Relaxed surfaces of Nb3Cr3C (Fd-3m)

Miller indices refer to the conventional cell with roughly a = 11.6 Å. A slab's termination, or an adsorbate's site, needn't be the most stable one. Unless it was free, the lattice is the bulk crystal's, which may come from another functional.

A (111) slab with N added as an adsorbate (8 C, 24 Cr, 1 N and 24 Nb atoms), relaxed in RPBE with the first 28 atoms held:
57
Lattice="8.2002 0 0 -4.1001 7.1016 0 0 0 26.6347" pbc="T T F"
Nb -0.527 2.063 6.364
Nb 4.627 2.063 6.364
C -2.05 3.611 6.448
Nb 2.05 6.526 6.364
C -4.048 7.071 6.448
C -0.052 7.071 6.448
Cr 2.05 3.551 6.766
Nb 2.05 0.578 7.074
Nb -0.524 5.037 7.074
Nb 4.624 5.037 7.074
Cr 0.755 2.803 8.523
Cr 3.345 2.803 8.523
Cr 2.05 5.046 8.523
Nb 4.559 0.265 8.754
Nb 7.741 0.265 8.754
Nb 6.15 3.021 8.754
Cr -2.05 5.918 9.171
Cr 2.05 1.184 9.936
C 6.15 1.184 9.936
Cr 0 4.734 9.936
Cr 4.1 4.734 9.936
Cr 2.05 3.551 10.678
Nb -0.476 2.092 11.162
Nb 4.576 2.092 11.162
Nb 2.05 6.467 11.162
Cr -2.05 4.43 11.299
Cr -3.339 6.662 11.299
Cr -0.761 6.662 11.299
Nb 2.05 1.726 12.844
Nb 0.47 4.463 12.844
Nb 3.63 4.463 12.844
C -0.001 2.367 13.279
C 4.101 2.367 13.279
Cr -2.05 5.918 13.293
C 2.05 5.919 13.279
Nb 4.578 0.276 13.738
Nb 7.722 0.276 13.738
Nb 6.15 2.999 13.738
Cr 2.05 0.29 15.244
Cr -0.774 5.181 15.244
Cr 4.874 5.181 15.244
Nb 0.493 2.652 15.403
Nb 3.607 2.652 15.403
Nb 2.05 5.349 15.403
Cr 6.15 1.184 15.864
Cr 4.107 0.004 16.655
Cr 8.193 0.004 16.655
Cr 6.15 3.543 16.655
C 2.05 3.551 16.742
Cr -2.05 5.918 17.341
Nb 2.05 1.657 17.763
Nb 0.41 4.498 17.763
Nb 3.69 4.498 17.763
Cr -0.739 1.941 17.918
Cr 4.839 1.941 17.918
Cr 2.05 6.771 17.918
N 6.15 1.184 18.97

A (111) slab (8 C, 24 Cr and 24 Nb atoms), relaxed in RPBE with the first 28 atoms held:
56
Lattice="8.2002 0 0 -4.1001 7.1016 0 0 0 26.6347" pbc="T T F"
Nb -0.527 2.063 6.364
Nb 4.627 2.063 6.364
C -2.05 3.611 6.448
Nb 2.05 6.526 6.364
C -4.048 7.071 6.448
C -0.052 7.071 6.448
Cr 2.05 3.551 6.766
Nb 2.05 0.578 7.074
Nb -0.524 5.037 7.074
Nb 4.624 5.037 7.074
Cr 0.755 2.803 8.523
Cr 3.345 2.803 8.523
Cr 2.05 5.046 8.523
Nb 4.559 0.265 8.754
Nb 7.741 0.265 8.754
Nb 6.15 3.021 8.754
Cr -2.05 5.918 9.171
Cr 2.05 1.184 9.936
C 6.15 1.184 9.936
Cr 0 4.734 9.936
Cr 4.1 4.734 9.936
Cr 2.05 3.551 10.678
Nb -0.476 2.092 11.162
Nb 4.576 2.092 11.162
Nb 2.05 6.467 11.162
Cr -2.05 4.43 11.299
Cr -3.339 6.662 11.299
Cr -0.761 6.662 11.299
Nb 2.05 1.723 12.846
Nb 0.467 4.465 12.846
Nb 3.633 4.465 12.846
C 0.003 2.37 13.277
C 4.097 2.37 13.277
Cr -2.05 5.917 13.3
C 2.05 5.916 13.277
Nb 4.582 0.28 13.738
Nb 7.718 0.28 13.738
Nb 6.15 2.995 13.74
Cr 2.05 0.287 15.26
Cr -0.777 5.185 15.256
Cr 4.877 5.185 15.256
Nb 0.501 2.655 15.399
Nb 3.6 2.655 15.399
Nb 2.05 5.345 15.398
Cr 6.15 1.187 15.835
Cr 4.108 0.008 16.666
Cr 8.193 0.008 16.666
Cr 6.15 3.54 16.672
C 2.05 3.557 16.761
Cr -2.05 5.928 17.375
Nb 2.05 1.656 17.779
Cr -0.724 1.959 17.816
Cr 4.824 1.959 17.816
Nb 0.398 4.513 17.769
Nb 3.702 4.513 17.769
Cr 2.05 6.786 17.819

A (111) slab with CO added as an adsorbate (9 C, 24 Cr, 24 Nb and 1 O atoms), relaxed in RPBE with the first 28 atoms held:
58
Lattice="8.2002 0 0 -4.1001 7.1016 0 0 0 26.6347" pbc="T T F"
Nb -0.527 2.063 6.364
Nb 4.627 2.063 6.364
C -2.05 3.611 6.448
Nb 2.05 6.526 6.364
C -4.048 7.071 6.448
C -0.052 7.071 6.448
Cr 2.05 3.551 6.766
Nb 2.05 0.578 7.074
Nb -0.524 5.037 7.074
Nb 4.624 5.037 7.074
Cr 0.755 2.803 8.523
Cr 3.345 2.803 8.523
Cr 2.05 5.046 8.523
Nb 4.559 0.265 8.754
Nb 7.741 0.265 8.754
Nb 6.15 3.021 8.754
Cr -2.05 5.918 9.171
Cr 2.05 1.184 9.936
C 6.15 1.184 9.936
Cr 0 4.734 9.936
Cr 4.1 4.734 9.936
Cr 2.05 3.551 10.678
Nb -0.476 2.092 11.162
Nb 4.576 2.092 11.162
Nb 2.05 6.467 11.162
Cr -2.05 4.43 11.299
Cr -3.339 6.662 11.299
Cr -0.761 6.662 11.299
Nb 0.478 4.46 12.849
Nb 3.625 4.461 12.838
Nb 2.048 1.716 12.851
C 0.009 2.369 13.289
C 4.091 2.365 13.281
Cr -2.049 5.93 13.272
C 2.051 5.912 13.289
Nb 4.588 0.278 13.746
Nb 7.713 0.277 13.747
Nb 6.149 2.988 13.701
Cr -0.748 5.211 15.22
Cr 4.849 5.203 15.205
Cr 2.048 0.269 15.271
Nb 0.491 2.646 15.426
Nb 3.591 2.668 15.403
Nb 2.069 5.334 15.438
Cr 6.14 1.155 15.825
Cr -2.05 3.597 16.383
Cr 8.166 0 16.704
Cr 0.034 7.094 16.692
C 2.034 3.536 16.824
Cr -2.068 5.845 17.361
Nb 2.077 1.577 17.715
Nb 3.829 4.436 17.822
Nb 0.318 4.452 17.826
Cr 2.057 6.752 17.839
Cr 4.939 2.009 17.885
Cr -1.008 1.979 18.006
C -2.091 3.912 18.391
O -1.008 3.568 19.269

A (111) slab with CO added as an adsorbate (9 C, 24 Cr, 24 Nb and 1 O atoms), relaxed in RPBE with the first 28 atoms held:
58
Lattice="8.2002 0 0 -4.1001 7.1016 0 0 0 26.6347" pbc="T T F"
Cr -0.731 1.945 6.323
Cr 4.831 1.945 6.323
Cr 2.05 6.762 6.323
Nb 2.05 1.646 6.363
Nb 0.4 4.503 6.363
Nb 3.7 4.503 6.363
Cr -2.05 5.918 6.759
C 2.05 3.551 7.372
Cr 4.107 0.004 7.473
Cr 8.193 0.004 7.473
Cr 6.15 3.542 7.473
Cr 6.15 1.184 8.304
Nb 0.499 2.655 8.737
Nb 3.602 2.655 8.737
Nb 2.05 5.342 8.737
Cr 2.05 0.285 8.882
Cr -0.778 5.184 8.882
Cr 4.878 5.184 8.882
Nb 4.576 0.275 10.402
Nb 7.724 0.275 10.402
Nb 6.15 3.001 10.402
C 0 2.367 10.851
C 4.1 2.367 10.851
Cr -2.05 5.918 10.851
C 2.05 5.918 10.851
Nb 2.05 1.733 11.299
Nb 0.476 4.46 11.299
Nb 3.624 4.46 11.299
Cr -2.05 4.427 12.854
Cr -3.341 6.663 12.854
Cr -0.759 6.663 12.854
Nb -0.462 2.1 12.973
Nb 4.562 2.1 12.973
Nb 2.05 6.451 12.973
Cr 2.05 3.551 13.494
Cr 2.05 1.188 14.189
C 6.15 1.184 14.194
Cr 0.004 4.732 14.189
Cr 4.096 4.732 14.189
Cr -2.05 5.918 14.962
Nb 4.567 0.27 15.389
Nb 7.733 0.27 15.389
Nb 6.15 3.011 15.389
Cr 0.74 2.795 15.603
Cr 3.36 2.795 15.603
Cr 2.05 5.063 15.603
Nb 2.05 0.581 17.043
Nb -0.522 5.036 17.043
Nb 4.622 5.036 17.043
Cr 2.05 3.551 17.533
C -2.05 3.6 17.663
C -4.058 7.077 17.663
C -0.042 7.077 17.663
Nb -0.482 2.089 17.791
Nb 4.582 2.089 17.791
Nb 2.05 6.475 17.791
C 2.05 3.551 19.417
O 2.05 3.551 20.597

A (111) slab with S added as an adsorbate (8 C, 24 Cr, 24 Nb and 1 S atoms), relaxed in RPBE with the first 28 atoms held:
57
Lattice="8.2002 0 0 -4.1001 7.1016 0 0 0 26.6347" pbc="T T F"
Nb -0.527 2.063 6.364
Nb 4.627 2.063 6.364
C -2.05 3.611 6.448
Nb 2.05 6.526 6.364
C -4.048 7.071 6.448
C -0.052 7.071 6.448
Cr 2.05 3.551 6.766
Nb 2.05 0.578 7.074
Nb -0.524 5.037 7.074
Nb 4.624 5.037 7.074
Cr 0.755 2.803 8.523
Cr 3.345 2.803 8.523
Cr 2.05 5.046 8.523
Nb 4.559 0.265 8.754
Nb 7.741 0.265 8.754
Nb 6.15 3.021 8.754
Cr -2.05 5.918 9.171
Cr 2.05 1.184 9.936
C 6.15 1.184 9.936
Cr 0 4.734 9.936
Cr 4.1 4.734 9.936
Cr 2.05 3.551 10.678
Nb -0.476 2.092 11.162
Nb 4.576 2.092 11.162
Nb 2.05 6.467 11.162
Cr -2.05 4.43 11.299
Cr -3.339 6.662 11.299
Cr -0.761 6.662 11.299
Nb 2.049 1.73 12.841
Nb 3.627 4.462 12.841
Nb 0.464 4.466 12.853
C 0 2.371 13.283
C 4.095 2.37 13.283
Cr -2.044 5.915 13.282
C 2.047 5.916 13.283
Nb 4.581 0.282 13.746
Nb 7.719 0.278 13.721
Nb 6.147 2.993 13.746
Cr 2.069 0.295 15.244
Cr 4.88 5.162 15.244
Cr -0.799 5.196 15.254
Nb 0.497 2.642 15.409
Nb 3.585 2.664 15.41
Nb 2.06 5.35 15.409
Cr 6.127 1.197 15.839
Cr -4.053 7.074 16.505
Cr 4.092 0.05 16.689
Cr 6.102 3.533 16.689
C 2.026 3.564 16.782
Cr -2.049 5.917 17.394
Nb 0.345 4.535 17.699
Nb 1.999 1.655 17.822
Cr 4.715 2.012 17.832
Nb 3.666 4.543 17.822
Cr -0.858 1.833 17.885
Cr 2.083 6.928 17.885
S -3.745 6.897 18.854

A (111) slab with S added as an adsorbate (8 C, 24 Cr, 24 Nb and 1 S atoms), relaxed in RPBE with the first 28 atoms held:
57
Lattice="8.2002 0 0 -4.1001 7.1016 0 0 0 26.6347" pbc="T T F"
Nb -0.527 2.063 6.364
Nb 4.627 2.063 6.364
C -2.05 3.611 6.448
Nb 2.05 6.526 6.364
C -4.048 7.071 6.448
C -0.052 7.071 6.448
Cr 2.05 3.551 6.766
Nb 2.05 0.578 7.074
Nb -0.524 5.037 7.074
Nb 4.624 5.037 7.074
Cr 0.755 2.803 8.523
Cr 3.345 2.803 8.523
Cr 2.05 5.046 8.523
Nb 4.559 0.265 8.754
Nb 7.741 0.265 8.754
Nb 6.15 3.021 8.754
Cr -2.05 5.918 9.171
Cr 2.05 1.184 9.936
C 6.15 1.184 9.936
Cr 0 4.734 9.936
Cr 4.1 4.734 9.936
Cr 2.05 3.551 10.678
Nb -0.476 2.092 11.162
Nb 4.576 2.092 11.162
Nb 2.05 6.467 11.162
Cr -2.05 4.43 11.299
Cr -3.339 6.662 11.299
Cr -0.761 6.662 11.299
Nb 2.05 1.726 12.839
Nb 0.469 4.464 12.851
Nb 3.631 4.464 12.851
C 0.005 2.367 13.279
C 4.096 2.367 13.279
Cr -2.05 5.912 13.288
C 2.05 5.909 13.286
Nb 4.583 0.278 13.731
Nb 7.717 0.278 13.731
Nb 6.15 2.986 13.741
Cr 2.05 0.287 15.238
Cr -0.782 5.171 15.258
Cr 4.882 5.171 15.258
Nb 0.502 2.653 15.402
Nb 3.598 2.653 15.402
Nb 2.05 5.364 15.422
Cr 6.15 1.18 15.833
Cr -4.087 7.083 16.637
Cr -0.013 7.083 16.637
C 2.05 3.547 16.746
Cr 6.15 3.487 16.671
Cr -2.05 5.829 17.348
Nb 2.05 1.586 17.737
Cr -0.713 1.942 17.805
Cr 4.813 1.942 17.805
Nb 0.458 4.519 17.828
Nb 3.642 4.519 17.828
Cr 2.05 6.95 17.964
S 2.05 5.281 19.59
